Relaxed structures: Re(0001) on Ga2O3(010) (β-gallia structure)

The metal film is strained to fit the substrate, and the learned potential PET-MAD placed it. DFT then relaxed the substrate's upper half and the film's two nearest planes, with the rest of the film rigid.

The substrate's slab alone (48 Ga and 72 O atoms), relaxed in r2SCAN+rVV10:
120
Lattice="-1.3679 5.6304 0 -23.0365 -5.6304 0 0 0 27.3729" pbc="T T F"
O -24.006 -1.414 5.524
O -11.804 -1.414 5.524
O -20.525 -0.578 5.501
O -8.323 -0.578 5.501
O -16.081 0.574 5.5
O -3.879 0.575 5.5
O -12.6 1.412 5.524
O -0.398 1.412 5.524
O -19.581 -3.049 5.566
O -15.657 -2.587 5.566
O -8.747 2.581 5.566
O -4.823 3.044 5.566
Ga -18.702 -4.513 5.842
Ga -16.534 -1.121 5.843
Ga -22.324 -0.947 5.85
Ga -10.122 -0.947 5.85
Ga -14.282 0.945 5.849
Ga -2.08 0.945 5.849
Ga -7.867 1.117 5.842
Ga -5.7 4.509 5.843
Ga -22.439 -3.985 7.02
Ga -12.8 -1.646 7.02
Ga -11.604 1.645 7.02
Ga -1.965 3.984 7.02
Ga -15.487 -3.667 7.068
Ga -19.751 -1.966 7.067
O -17.896 -1.298 7.073
O -5.693 -1.298 7.073
O -18.71 1.295 7.074
O -6.508 1.295 7.074
Ga -4.653 1.963 7.068
Ga -8.916 3.665 7.067
O -21.756 -2.232 7.177
O -9.554 -2.232 7.177
O -14.159 -0.401 7.186
O -1.957 -0.401 7.186
O -22.448 0.399 7.186
O -10.246 0.399 7.186
O -14.849 2.23 7.177
O -2.647 2.23 7.177
O -23.347 -4.171 8.649
O -19.561 -3.133 8.649
O -15.678 -2.498 8.649
O -11.892 -1.46 8.649
Ga -16.916 -1.15 8.649
Ga -4.714 -1.149 8.649
Ga -22.253 -0.875 8.649
Ga -10.05 -0.875 8.649
O -20.263 -0.622 8.649
O -8.061 -0.622 8.649
O -16.343 0.622 8.649
O -4.141 0.622 8.649
Ga -14.354 0.874 8.649
Ga -2.152 0.874 8.649
Ga -19.691 1.15 8.649
Ga -7.489 1.15 8.649
O -12.513 1.46 8.649
O -8.727 2.498 8.649
O -4.843 3.133 8.649
O -1.057 4.171 8.649
Ga -22.348 -3.972 10.142
Ga -15.464 -3.692 10.11
Ga -19.775 -1.939 10.109
Ga -12.889 -1.661 10.142
Ga -11.514 1.659 10.142
Ga -4.63 1.939 10.11
Ga -8.941 3.692 10.109
Ga -2.055 3.969 10.142
O -21.763 -2.199 10.19
O -9.561 -2.199 10.19
O -17.939 -1.361 10.161
O -5.736 -1.361 10.161
O -14.079 -0.27 10.191
O -1.877 -0.27 10.191
O -22.528 0.269 10.191
O -10.326 0.269 10.191
O -18.669 1.36 10.161
O -6.466 1.36 10.161
O -14.844 2.198 10.19
O -2.642 2.198 10.19
O -19.576 -3.212 11.593
O -15.664 -2.42 11.594
O -20.268 -0.577 11.609
O -8.066 -0.577 11.609
O -16.339 0.575 11.61
O -4.137 0.575 11.61
O -8.741 2.419 11.593
O -4.829 3.21 11.594
O -23.309 -4.104 11.739
O -11.931 -1.528 11.741
O -12.474 1.526 11.739
O -1.097 4.102 11.741
Ga -17.015 -1.172 11.786
Ga -4.813 -1.172 11.786
Ga -22.278 -0.876 11.776
Ga -10.076 -0.876 11.776
Ga -14.329 0.873 11.775
Ga -2.127 0.873 11.775
Ga -19.592 1.171 11.786
Ga -7.39 1.171 11.786
Ga -15.546 -3.769 12.923
Ga -19.693 -1.863 12.923
Ga -4.712 1.861 12.923
Ga -8.859 3.767 12.923
Ga -21.94 -3.932 12.95
Ga -13.301 -1.701 12.951
Ga -11.105 1.698 12.95
Ga -2.467 3.93 12.951
O -21.495 -2.228 13.281
O -9.293 -2.228 13.281
O -18.015 -1.404 13.276
O -5.813 -1.404 13.276
O -14.177 -0.242 13.257
O -1.974 -0.242 13.257
O -22.43 0.24 13.257
O -10.228 0.24 13.257
O -18.593 1.404 13.276
O -6.391 1.404 13.276
O -15.113 2.227 13.282
O -2.911 2.227 13.282

The strained film alone (80 Re atoms), relaxed in r2SCAN+rVV10:
80
Lattice="-1.3679 5.6304 0 -23.0365 -5.6304 0 0 0 27.3729" pbc="T T F"
Re -23.148 -5.023 15.682
Re -18.541 -3.897 15.682
Re -21.186 -3.053 15.682
Re -13.933 -2.771 15.682
Re -23.832 -2.208 15.682
Re -16.579 -1.927 15.682
Re -9.326 -1.645 15.682
Re -19.225 -1.082 15.682
Re -11.972 -0.8 15.682
Re -4.719 -0.519 15.682
Re -21.87 -0.237 15.682
Re -14.617 0.044 15.682
Re -7.364 0.326 15.682
Re -17.263 0.889 15.682
Re -10.01 1.17 15.682
Re -2.757 1.452 15.682
Re -12.656 2.015 15.682
Re -5.403 2.296 15.682
Re -8.048 3.141 15.682
Re -3.441 4.267 15.682
Re -20.108 -4.28 17.735
Re -22.754 -3.435 17.735
Re -15.501 -3.154 17.735
Re -18.147 -2.309 17.735
Re -10.894 -2.028 17.735
Re -20.792 -1.465 17.735
Re -13.539 -1.183 17.735
Re -6.286 -0.902 17.735
Re -23.438 -0.62 17.735
Re -16.185 -0.339 17.735
Re -8.932 -0.057 17.735
Re -1.679 0.224 17.735
Re -18.831 0.506 17.735
Re -11.578 0.787 17.735
Re -4.325 1.069 17.735
Re -14.223 1.632 17.735
Re -6.97 1.914 17.735
Re -9.616 2.758 17.735
Re -2.363 3.04 17.735
Re -5.009 3.884 17.735
Re -23.094 -5.008 19.982
Re -18.487 -3.882 19.982
Re -21.132 -3.038 19.982
Re -13.879 -2.756 19.982
Re -23.778 -2.193 19.982
Re -16.525 -1.912 19.982
Re -9.272 -1.63 19.982
Re -19.171 -1.067 19.982
Re -11.918 -0.786 19.982
Re -4.665 -0.504 19.982
Re -21.816 -0.223 19.982
Re -14.563 0.059 19.982
Re -7.31 0.34 19.982
Re -17.209 0.903 19.982
Re -9.956 1.185 19.982
Re -2.703 1.467 19.982
Re -12.602 2.03 19.982
Re -5.349 2.311 19.982
Re -7.994 3.156 19.982
Re -3.387 4.282 19.982
Re -20.022 -4.258 22.207
Re -22.668 -3.413 22.207
Re -15.415 -3.132 22.207
Re -18.061 -2.287 22.207
Re -10.808 -2.006 22.207
Re -20.706 -1.443 22.207
Re -13.454 -1.161 22.207
Re -6.201 -0.88 22.207
Re -23.352 -0.598 22.207
Re -16.099 -0.316 22.207
Re -8.846 -0.035 22.207
Re -1.593 0.247 22.207
Re -18.745 0.528 22.207
Re -11.492 0.81 22.207
Re -4.239 1.091 22.207
Re -14.137 1.654 22.207
Re -6.885 1.936 22.207
Re -9.53 2.78 22.207
Re -2.277 3.062 22.207
Re -4.923 3.906 22.207
